Relaxed surfaces of SrLa3Te4 (Pm-3m)

Miller indices refer to the conventional cell with roughly a = 6.4 Å. A slab's termination, or an adsorbate's site, needn't be the most stable one. Unless it was free, the lattice is the bulk crystal's, which may come from another functional.

A (100) slab (6 La, 2 Sr and 8 Te atoms), relaxed in PBEsol with the first 8 atoms held:
16
Lattice="6.4241 0 0 0 6.4241 0 0 0 25.2761" pbc="T T F"
Te 0 0 11.032
La 3.212 0 11.032
La 0 3.212 11.032
Te 3.212 3.212 11.032
Sr 0 0 14.244
Te 3.212 0 14.244
Te 0 3.212 14.244
La 3.212 3.212 14.244
Te 3.212 0 7.701
Te 0 3.212 7.701
Sr 0 0 7.873
La 3.212 3.212 8.012
La 3.212 0 17.291
La 0 3.212 17.291
Te 0 0 17.634
Te 3.212 3.212 17.596

A (310) slab (18 La, 6 Sr and 24 Te atoms), relaxed in PBEsol with the first 20 atoms held:
48
Lattice="6.4241 0 0 0 20.3146 0 0 0 27.8288" pbc="T T F"
Te 0 5.079 11.883
La 3.212 5.079 11.883
Te 0 15.236 11.883
La 3.212 15.236 11.883
Sr 0 2.031 12.899
Te 3.212 2.031 12.899
La 0 12.189 12.899
Te 3.212 12.189 12.899
Te 0 9.142 13.914
La 3.212 9.142 13.914
Te 0 19.299 13.914
La 3.212 19.299 13.914
La 0 6.094 14.93
Te 3.212 6.094 14.93
Sr 0 16.252 14.93
Te 3.212 16.252 14.93
Te 0 3.047 15.946
La 3.212 3.047 15.946
Te 0 13.205 15.946
La 3.212 13.205 15.946
Te 0 17.284 7.733
La 3.212 17.109 8.145
Te 3.212 4.024 8.756
Te 3.212 14.105 8.751
Sr 0 14.251 8.882
La 0 3.837 9.105
Te 0 0.898 9.745
Te 0 11.146 9.741
La 3.212 1.051 10.016
La 3.212 11.201 10.048
Te 3.212 8.104 10.755
Sr 0 8.173 10.92
La 0 18.262 10.851
Te 3.212 18.294 10.939
La 0 20.267 16.791
Te 3.212 10.139 16.946
Te 3.212 0.056 17.08
Sr 0 10.176 17.053
La 3.212 7.042 17.798
La 3.212 17.3 17.789
Te 0 7.148 18.073
Te 0 17.381 18.14
La 0 14.238 18.811
Sr 0 4.154 18.896
Te 3.212 4.096 19.067
Te 3.212 14.439 19.065
La 3.212 11.486 19.715
Te 0 11.338 20.158
